Relaxed surfaces of Ba2ZnO2F2 (Cmce)

Miller indices refer to the conventional cell with roughly a = 13.7 Å, b = 5.9 Å, c = 5.9 Å. A slab's termination, or an adsorbate's site, needn't be the most stable one. Unless it was free, the lattice is the bulk crystal's, which may come from another functional.

A (100) slab (8 Ba, 8 F, 8 O and 4 Zn atoms), relaxed in r2SCAN:
28
Lattice="5.7272 0 0 0 5.7272 0 0 0 27.7976" pbc="T T F"
F 2.864 0 8.011
F 0 2.864 8.011
Ba 0 0 8.618
Ba 2.864 2.864 8.618
Zn 2.864 0 10.345
Zn 0 2.864 10.345
O 1.431 1.432 10.381
O 4.295 1.431 10.381
O 1.433 4.296 10.381
O 4.296 4.295 10.381
Ba 0 0 12.181
Ba 2.864 2.864 12.181
F 2.864 0 12.893
F 0 2.864 12.893
F 0 0 14.905
F 2.864 2.864 14.905
Ba 2.864 0 15.616
Ba 0 2.864 15.616
O 1.431 1.431 17.416
O 4.295 1.432 17.416
O 1.433 4.295 17.416
O 4.296 4.296 17.416
Zn 0 0 17.453
Zn 2.864 2.864 17.453
Ba 2.864 0 19.179
Ba 0 2.864 19.179
F 0 0 19.787
F 2.864 2.864 19.787

A (100) slab (12 Ba, 12 F, 12 O and 6 Zn atoms), relaxed in r2SCAN with the first 14 atoms held:
42
Lattice="5.7272 0 0 0 5.7272 0 0 0 34.8106" pbc="T T F"
F 0 0 14.913
F 2.864 2.864 14.913
Ba 2.864 0 15.618
Ba 0 2.864 15.618
Zn 0 0 17.405
O 1.391 1.391 17.405
O 4.254 1.473 17.405
Zn 2.864 2.864 17.405
O 1.473 4.254 17.405
O 4.336 4.336 17.405
Ba 2.864 0 19.193
Ba 0 2.864 19.193
F 0 0 19.898
F 2.864 2.864 19.898
F 2.864 0 8.011
F 0 2.864 8.011
Ba 0 0 8.619
Ba 2.864 2.864 8.619
Zn 2.864 0 10.345
Zn 0 2.864 10.345
O 1.431 1.432 10.381
O 4.295 1.431 10.381
O 1.432 4.296 10.381
O 4.296 4.295 10.381
Ba 0 0 12.183
Ba 2.864 2.864 12.183
F 2.864 0 12.891
F 0 2.864 12.891
F 2.864 0 21.92
F 0 2.864 21.92
Ba 0 0 22.628
Ba 2.864 2.864 22.628
O 1.431 1.432 24.43
O 4.295 1.431 24.43
O 1.432 4.296 24.43
O 4.296 4.295 24.43
Zn 2.864 0 24.466
Zn 0 2.864 24.466
Ba 0 0 26.191
Ba 2.864 2.864 26.191
F 2.864 0 26.799
F 0 2.864 26.799
